Relaxed structures: amorphous In57Si28Zr15 oxide

A learned potential made each cell by melting and quenching, and DFT then relaxed it at 0 K.

A cell of the glass, with its volume free (In20O62Si10Zr6), relaxed in r2SCAN+rVV10:
98
Lattice="10.7673 0 0 0 10.7673 0 0 0 10.7673" pbc="T T T"
O 4.845 8.097 0.106
In 1.218 0.909 0.237
O 4.747 3.559 0.212
In 8.392 1.104 0.316
O 6.499 10.232 0.63
Zr 1.113 6.147 0.65
O 7.423 6.43 0.77
In 5.7 5.221 1.08
O 9.524 10.079 1.157
O 10.476 1.88 1.313
O 2.104 3.846 1.319
O 10.378 7.596 1.282
O 10.563 4.876 1.559
O 1.775 10.332 1.698
Zr 3.647 2.495 1.863
O 7.103 1.651 2.052
O 7.399 4.242 2.145
In 8.822 5.731 2.071
O 2.235 6.567 2.327
O 4.254 0.528 2.376
O 3.761 8.788 2.457
Zr 0.521 3.196 2.614
O 5.007 6.436 2.645
Si 3.023 10.214 2.708
In 6.335 10.498 2.742
O 5.124 3.39 2.807
Si 6.714 2.994 2.885
Si 3.63 7.244 2.916
Zr 9.644 8.792 2.864
O 7.677 8.936 2.935
O 2.251 2.317 3.395
O 8.789 6.891 3.715
O 9.904 2.377 4.084
O 0.371 8.062 4.138
O 10.24 10.475 4.119
O 0.303 4.617 4.165
O 7.791 0.549 4.327
O 2.611 10.438 4.274
In 6.916 7.524 4.431
O 6.913 3.034 4.491
In 1.313 6.309 4.49
O 3.196 7.271 4.489
O 5.678 9.246 4.486
Si 9.329 0.943 4.609
O 5.002 0.876 5.29
In 2.938 1.572 5.448
In 0.989 9.579 5.378
O 3.851 3.633 5.612
In 5.852 4.398 5.697
O 5.573 6.404 5.71
In 10.172 3.76 5.835
O 8.169 4.87 5.752
Si 5.36 10.134 5.795
In 6.991 1.575 6.019
O 9.277 1.283 6.263
O 1.454 3.122 6.378
O 2.254 5.689 6.417
O 7.938 7.586 6.444
In 3.784 7.252 6.496
O 4.254 9.364 6.65
O 1.608 0.332 6.703
Si 2.703 4.132 6.694
Si 8.541 6.094 6.745
O 10.189 6.079 6.729
O 6.679 10.402 6.769
O 1.928 8.422 6.91
O 10.196 9.407 7.058
O 6.304 3.058 7.273
In 8.207 9.37 7.75
O 3.69 1.11 7.752
In 10.642 0.656 7.869
O 9.714 3.455 7.869
In 0.356 7.494 7.86
O 3.418 4.036 8.138
O 7.932 5.585 8.209
Zr 2.964 10.032 8.152
O 3.712 7.727 8.561
In 7.671 3.543 8.741
O 9.201 7.94 9.144
O 6.623 8.847 9.13
In 4.871 1.743 9.332
O 0.582 2.09 9.299
O 9.203 10.729 9.333
Si 10.449 3.46 9.358
O 1.186 10.161 9.472
O 5.486 5.928 9.649
In 7.359 6.965 9.617
O 4.48 10.352 9.625
O 6.891 1.853 9.696
O 0.713 4.676 9.72
Si 4.229 6.951 9.864
O 0.933 7.487 9.868
In 2.786 3.933 10.034
O 9.102 3.343 10.288
Si 5.63 9.43 10.313
Zr 10.352 9.032 10.402
O 3.107 6.032 10.609
O 3.087 1.793 10.68

A cell of the glass, with its volume free (In22O65Si11Zr5), relaxed in r2SCAN+rVV10:
103
Lattice="11.0076 0 0 0 11.0076 0 0 0 11.0076" pbc="T T T"
O 9.846 0.111 0.049
O 3.806 0.482 0.203
O 6.075 6.007 0.163
In 10.805 2.17 0.263
O 2.031 2.825 0.343
Zr 8.774 9.425 0.297
O 10.515 8.369 0.387
In 0.802 9.964 0.387
In 5.768 7.898 0.641
O 7.898 3.941 0.654
Zr 5.891 4.245 0.873
O 1.45 6.151 0.893
Si 9.198 4.845 1.064
Si 3.01 6.21 1.105
O 10.466 3.903 1.275
O 3.798 4.779 1.414
O 5.253 9.685 1.435
O 0.907 0.716 1.499
O 2.584 9.533 1.504
Si 3.891 10.538 1.548
O 5.297 2.334 1.632
O 7.641 8.253 1.569
In 3.138 2.535 2.02
O 8.799 5.607 2.458
O 3.528 7.006 2.492
O 8.74 10.041 2.545
O 3.871 0.562 2.833
O 7.393 1.298 2.966
O 6.299 4.668 3.007
Si 0.648 0.965 3.084
O 1.363 2.432 3.246
Si 7.715 8.575 3.196
O 10.058 1.257 3.255
Si 8.654 0.414 3.422
O 0.422 8.33 3.421
Si 7.541 5.666 3.474
O 6.828 7.117 3.499
In 2.395 8.655 3.451
In 4.175 5.29 3.67
Zr 5.651 1.885 3.829
O 4.086 3.227 3.843
O 1.312 10.867 4.036
O 1.963 5.236 4.125
O 6.852 9.486 4.241
O 8.981 8.154 4.255
Si 10.542 8.152 4.722
O 3.825 9.43 4.678
In 1.066 3.476 4.992
O 8.048 5.283 4.982
O 8.632 0.194 5.054
In 2.93 0.221 5.348
O 10.923 6.568 5.258
O 6.837 2.752 5.395
Si 1.529 6.155 5.403
O 4.885 0.961 5.506
O 2.329 7.516 5.537
O 4.79 5.915 5.584
O 10.198 3.606 5.972
In 4.363 7.961 6.047
Zr 7.866 9.277 6.001
In 8.827 2.006 6.103
O 2.044 2.061 6.056
O 10.543 9.079 6.054
In 6.497 4.782 6.251
O 1.636 5.083 6.628
In 9.575 5.595 6.609
O 8.37 7.47 6.801
O 5.992 8.787 6.883
In 5.706 1.83 7.21
O 2.171 10.543 7.259
O 10.197 0.831 7.413
O 5.11 3.816 7.416
O 7.685 10.596 7.537
In 3.462 4.95 7.652
In 1.052 1.569 7.776
O 7.694 2.123 7.912
O 7.884 5.143 7.959
In 0.412 9.349 7.956
O 3.83 6.985 8.065
O 10.488 6.6 8.354
In 6.175 9.685 8.748
O 5.181 0.551 8.757
O 2.941 2.178 8.837
In 8.527 7.188 8.873
Zr 8.929 0.483 8.991
O 9.539 9.366 9.081
In 3.183 0.041 9.167
O 0.583 2.997 9.301
In 7.849 3.68 9.422
Si 3.3 7.768 9.39
O 1.694 8.08 9.351
O 2.634 4.758 9.523
O 4.173 9.145 9.454
O 1.112 10.867 9.551
Si 2.133 3.251 9.799
O 9.174 2.244 9.963
O 7.203 8.308 10.005
O 5.924 3.146 10.126
In 0.284 6.604 10.313
O 7.301 10.869 10.361
O 9.351 5.849 10.763
In 5.801 1.202 10.861
O 3.678 7.09 10.855

A cell of the glass, with its volume free (In22O65Si10Zr6), relaxed in r2SCAN+rVV10:
103
Lattice="11.1156 0 0 0 11.1156 0 0 0 11.1156" pbc="T T T"
Zr 9.619 8.377 0.093
O 5.149 9.747 0.227
O 0.408 9.156 0.394
O 4.476 4.7 0.492
Si 1.357 4.08 0.777
O 10.906 3.735 0.974
In 9.2 5.118 1.07
O 2.269 2.788 1.203
In 1.123 7.383 1.292
Zr 4.467 2.547 1.4
O 3.106 7.9 1.391
O 1.85 5.399 1.527
In 8.223 2.007 1.767
O 10.14 6.902 1.792
O 6.588 8.158 1.786
In 3.066 9.954 1.806
O 4.425 0.661 1.89
In 0.695 1.564 2.038
O 7.408 5.612 2.044
O 9.329 9.234 2.023
In 3.903 6.12 2.09
In 5.958 10.198 2.062
O 6.358 2.722 2.152
O 9.892 0.85 2.442
O 9.052 3.648 2.741
O 7.6 0.069 2.761
Si 6.898 6.969 2.82
Si 9.128 10.592 2.88
O 1.698 11.105 2.941
O 4.243 3.842 3.025
O 0.877 8.312 3.318
O 4.478 9.607 3.44
In 6.344 4.308 3.491
O 5.539 6.326 3.464
O 0.756 3.124 3.717
Zr 9.868 7.833 3.699
O 2.88 6.071 3.907
O 7.953 7.463 3.933
In 2.595 4.035 4.208
O 10.574 5.906 4.329
O 9.696 10.015 4.281
Zr 10.098 3.956 4.425
In 0.77 10.123 4.525
In 1.382 6.925 4.935
O 7.78 4.464 5.007
In 4.432 10.587 5.185
O 8.859 2.236 5.501
O 0.384 0.704 5.633
O 6.276 2.391 5.662
O 11.053 8.313 5.694
O 3.782 1.414 5.752
O 4.237 4.047 5.785
Si 7.665 3.215 6.049
O 1.826 5.033 5.95
O 2.543 10.031 6.083
Si 4.789 2.6 6.31
O 5.803 9.65 6.318
O 10.626 3.809 6.453
O 2.587 7.45 6.661
In 9.752 0.843 6.786
In 1.829 0.999 7.03
In 3.86 5.758 6.971
Si 0.885 4.316 7.051
O 5.436 7.011 7.056
O 9.028 10.002 7.105
Si 2.604 8.92 7.338
Si 5.523 8.564 7.484
O 1.799 3.086 7.602
O 7.662 3.733 7.586
Zr 10.258 8.51 7.6
O 4.902 2.594 7.899
O 9.204 6.935 7.856
O 0.771 5.537 8.128
O 4.02 9.095 8.146
O 1.285 9.226 8.227
O 0.081 0.883 8.432
O 8.574 1.337 8.521
O 6.645 8.709 8.647
In 8.159 5.487 8.832
O 2.732 0.793 8.858
In 7.895 10.426 8.907
O 3.884 4.925 8.953
O 6.173 0.43 9.136
In 6.699 2.446 9.233
In 3.189 2.916 9.187
O 10.137 9.414 9.458
O 9.991 4.384 9.552
Si 0.265 5.277 9.638
O 6.433 4.587 9.741
In 10.032 2.191 9.835
Zr 0.856 10.581 10.003
In 4.361 11.074 9.965
O 1.465 4.242 10.238
Si 4.992 5.285 10.155
O 5.04 6.861 10.243
O 4.628 2.178 10.522
O 0.124 6.609 10.501
O 8.402 6.641 10.694
In 6.437 8.18 10.744
O 8.252 2.608 10.919
O 8.019 9.587 10.86
O 2.57 10.584 11.013
O 0.121 1.042 11.113

A cell of the glass, with its volume free (In20O62Si11Zr5), relaxed in r2SCAN+rVV10:
98
Lattice="10.8653 0 0 0 10.8653 0 0 0 10.8653" pbc="T T T"
O 9.234 5.912 0.237
In 8.493 7.871 0.433
In 5.428 5.756 0.463
O 6.9 1.438 0.72
Si 2.221 6.351 0.676
O 10.688 3.791 0.753
O 7.215 9.4 0.778
O 4.361 9.338 1.038
Zr 3.587 3.199 1.087
Si 2.788 9.081 1.111
O 9.752 1.356 1.25
O 3.923 1.348 1.372
In 0.557 10.8 1.355
O 2.508 5.009 1.509
Si 9.954 5.059 1.461
In 8.17 0.048 1.718
O 2.2 7.642 1.685
O 9.906 9.379 1.84
O 5.248 4.105 1.923
O 5.953 6.938 1.998
O 0.166 6.021 2.298
O 8.573 6.943 2.381
O 2.352 9.985 2.423
O 8.938 4.326 2.537
In 4.542 0.205 2.855
In 9.816 2.421 3.058
Si 7.102 6.91 3.082
O 0.758 1.296 3.157
O 2.697 3.136 3.197
In 10.249 7.858 3.276
In 1.758 5.08 3.509
O 8.481 0.78 3.72
In 5.845 3.744 3.843
O 3.502 6.537 3.804
O 7.232 8.333 3.86
O 4.805 9.318 3.932
O 5.842 1.512 3.986
Si 2.006 1.902 4.014
In 2.843 8.542 4
O 7.028 5.65 4.135
O 10.863 3.927 4.25
O 3.107 0.735 4.362
O 7.746 3.015 4.537
O 0.88 8.48 4.522
Zr 8.992 4.87 4.691
Si 7.298 1.323 4.784
Si 6.112 8.936 4.854
O 9.852 6.632 5.028
O 6.825 10.33 5.313
O 1.684 2.316 5.592
O 4.748 4.215 5.589
O 1.992 5.493 5.591
Zr 4.108 6.112 5.643
O 5.763 7.695 5.89
O 3.134 8.125 6.108
In 0.652 7.415 6.31
O 9.458 4.004 6.436
In 3.092 0.978 6.476
O 7.355 1.511 6.472
In 0.721 3.979 6.534
O 4.461 10.29 6.714
O 10.271 8.94 7.268
In 6.406 10.679 7.375
Si 3.344 9.112 7.477
O 2.196 10.379 7.61
In 8.049 3.161 7.717
O 6.665 4.794 7.675
O 0.581 5.819 7.703
O 4.439 5.99 7.759
In 6.449 6.938 7.912
O 7.524 8.976 7.91
O 8.7 6.787 8.012
O 3.599 2.064 8.189
Zr 4.91 3.913 8.239
O 1.964 8.133 8.183
Si 9.023 8.386 8.155
O 0.771 2.567 8.294
O 2.715 4.265 8.272
O 4.503 8.617 8.563
In 2.567 6.29 8.783
Si 2.269 2.805 8.884
O 6.356 2.541 8.981
In 0.711 9.688 8.987
O 9.336 3.805 9.209
In 10.092 5.703 9.228
O 6.159 0.057 9.412
O 8.542 1.362 9.447
O 9.658 8.582 9.673
Si 6.982 1.375 9.983
O 0.257 0.474 10.127
O 6.555 7.134 10.07
Zr 10.29 2.309 10.2
O 4.619 4.159 10.223
In 5.596 9.081 10.307
O 1.091 6.242 10.388
O 2.175 2.707 10.474
O 3.588 6.68 10.662
O 1.83 9.514 10.793

A cell of the glass, with its volume free (In22O65Si10Zr6), relaxed in r2SCAN+rVV10:
103
Lattice="10.9092 0 0 0 10.9092 0 0 0 10.9092" pbc="T T T"
O 3.008 2.49 0.027
Si 9.259 4.761 0.063
O 5.819 6.787 0.108
O 6.385 3.56 0.237
Si 10.055 7.39 0.166
O 2.923 8.652 0.24
O 10.036 0.327 0.666
O 6.824 1.012 0.844
Si 2.407 10.09 0.806
O 3.717 0.232 0.973
O 8.311 5.194 1.294
O 5.593 9.101 1.304
O 3.959 4.848 1.482
In 7.184 7.658 1.458
O 8.294 9.466 1.556
In 10.642 2.317 1.689
O 10.258 7.537 1.804
O 1.254 9.845 1.868
In 3.329 2.791 2.114
In 5.466 0.043 2.174
O 0.341 4.362 2.195
Zr 10.199 9.661 2.212
In 7.161 3.568 2.28
O 1.589 1.765 2.526
O 5.311 2.218 2.793
O 8.927 2.605 2.927
O 6.328 5.29 3.181
Zr 0.139 5.926 3.178
Zr 4.049 5.829 3.253
O 2.155 6.81 3.273
O 7.268 7.644 3.62
O 3.165 4.076 3.725
O 10.519 0.292 3.772
O 4.647 7.705 3.796
O 2.928 10.077 3.845
O 9.05 5.733 4.019
Si 7.479 6.102 4.081
O 9.565 8.949 4.055
O 5.721 10.756 4.172
In 1.637 0.732 4.33
Zr 2.828 8.329 4.625
In 5.516 1.787 4.919
In 6.088 8.885 4.929
Si 9.569 10.335 4.851
O 8.296 0.388 5.035
In 9.347 2.382 4.978
O 7.155 3.176 5.021
O 0.611 5.283 5.062
O 0.624 2.412 5.442
In 2.381 4.231 5.574
O 6.943 5.782 5.624
O 3.684 5.967 5.564
O 1.067 8.276 5.673
O 3.979 2.773 5.923
Si 7.341 4.29 6.226
O 2.273 0.273 6.28
O 4.284 8.727 6.26
O 10.316 10.234 6.3
O 8.948 4.344 6.546
In 10.307 5.917 6.559
O 7.282 9.192 6.599
Si 0.164 8.885 6.854
O 5.677 0.904 6.96
O 8.887 1.889 7.01
In 7.695 0.231 7.227
In 4.669 6.694 7.215
In 1.38 1.833 7.347
O 9.844 7.808 7.263
In 3.948 10.538 7.342
O 6.641 3.802 7.576
O 2.201 3.909 7.673
O 1.283 6.462 7.698
In 4.768 2.788 7.843
O 6.533 6.781 8.15
O 1.042 9.367 8.147
O 10.73 4.469 8.303
In 7.972 8.257 8.388
O 3.098 1.544 8.528
Si 1.319 5.033 8.472
Zr 9.278 2.998 8.608
O 10.878 1.7 8.822
O 4.628 4.708 8.813
O 8.998 10.193 8.825
O 3.848 7.558 8.901
In 1.862 7.76 9.39
O 4.065 10.382 9.422
O 7.715 1.784 9.485
O 8.419 4.749 9.543
O 6.608 9.474 9.565
In 0.008 10.662 9.609
In 6.471 5.341 9.667
O 5.105 1.718 9.825
O 1.891 5.49 9.919
Si 3.469 1.002 10.101
Zr 4.946 8.621 10.327
O 0.143 8.479 10.417
O 1.886 0.156 10.463
Si 6.506 2.062 10.541
In 3.531 4.46 10.49
O 8.546 7.645 10.518
In 8.054 10.545 10.707
O 10.439 5.864 10.751
O 9.81 3.233 10.891

A cell of the glass, with its volume free (In22O65Si11Zr5), relaxed in r2SCAN+rVV10:
103
Lattice="10.9619 0 0 0 10.9619 0 0 0 10.9619" pbc="T T T"
Si 4.318 0.626 0.068
O 7.555 0.493 0.205
O 5.17 1.93 0.343
O 10.136 4.578 0.322
O 10.284 9.623 0.272
Zr 0.154 6.562 0.443
In 8.455 8.201 0.416
O 7.275 3.322 0.468
O 6.205 8.127 0.597
O 1.027 2.741 0.688
Si 1.919 1.407 0.977
O 3.55 4.527 1.339
O 4.375 10.499 1.291
In 5.473 3.672 1.454
O 1.315 0.051 1.642
In 8.423 1.974 1.651
O 6.664 5.459 1.718
In 2.852 9.011 1.699
In 6.48 10.333 1.685
O 9.491 6.821 1.827
O 0.916 8.216 1.79
O 2.873 1.938 2.206
O 0.9 5.599 2.2
O 8.301 9.393 2.19
Zr 10.359 10.003 2.388
In 1.809 3.858 2.62
In 5.709 7.075 2.552
O 3.674 7.297 2.615
O 9.689 0.826 2.859
O 6.797 1.079 2.868
In 8.377 5.418 3.041
O 8.872 3.454 3.064
O 5.243 3.133 3.435
O 5.885 9.129 3.406
In 0.115 6.985 3.525
O 3.313 9.875 3.644
Zr 2.066 0.753 3.813
O 0.866 2.421 3.898
O 7.252 6.909 4.023
O 9.934 8.659 4.145
O 0.666 10.399 4.069
O 2.904 4.512 4.277
Si 4.445 4.027 4.544
Si 4.664 9.502 4.493
In 9.809 2.351 4.587
O 5.083 5.541 4.601
O 9.915 5.627 4.613
In 3.185 6.7 4.604
In 7.885 8.843 4.582
Zr 6.213 1.502 4.693
O 1.378 7.472 5.136
O 5.225 10.82 5.214
O 4.529 8.142 5.407
O 7.945 10.778 5.43
O 7.698 2.484 5.526
O 2.773 0.669 5.603
O 4.641 2.96 5.75
In 0.379 9.238 5.762
In 6.242 6.51 6.11
O 10.193 0.967 6.222
Si 9.67 5.175 6.165
O 10.322 3.682 6.349
O 8.052 5.219 6.365
O 7.477 8.035 6.573
Si 8.91 0.01 6.742
Si 2.683 0.268 7.144
O 9.695 9.516 7.077
In 7.063 3.57 7.197
O 2.469 4.904 7.331
O 5.415 5.006 7.297
O 10.258 6.257 7.281
O 1.489 10.095 7.317
In 0.251 2.08 7.727
O 3.925 10.348 7.706
O 2.407 1.751 7.816
Zr 3.952 3.628 7.782
O 8.263 0.67 8.074
O 5.587 2.346 8.174
In 8.794 7.742 8.161
In 1.009 5.701 8.443
O 8.123 3.469 8.931
O 5.141 8.307 9.015
Si 4.25 9.643 9.117
O 0.125 0.496 9.179
O 0.287 3.588 9.155
O 0.675 7.553 9.496
O 8.166 9.12 9.545
In 0.963 9.596 9.452
O 6.754 6.349 9.591
O 3.921 4.127 9.739
In 6.804 1.926 9.759
O 5.118 10.834 9.835
In 9.191 10.953 9.897
O 9.333 6.674 10.115
O 2.954 9.334 10.095
Si 5.623 7.293 10.204
In 8.107 4.947 10.384
O 1.803 5.53 10.543
O 2.79 1.027 10.641
Si 10.726 3.209 10.66
O 9.672 2.01 10.849
Si 3.371 5.181 10.813
O 4.29 6.539 10.771
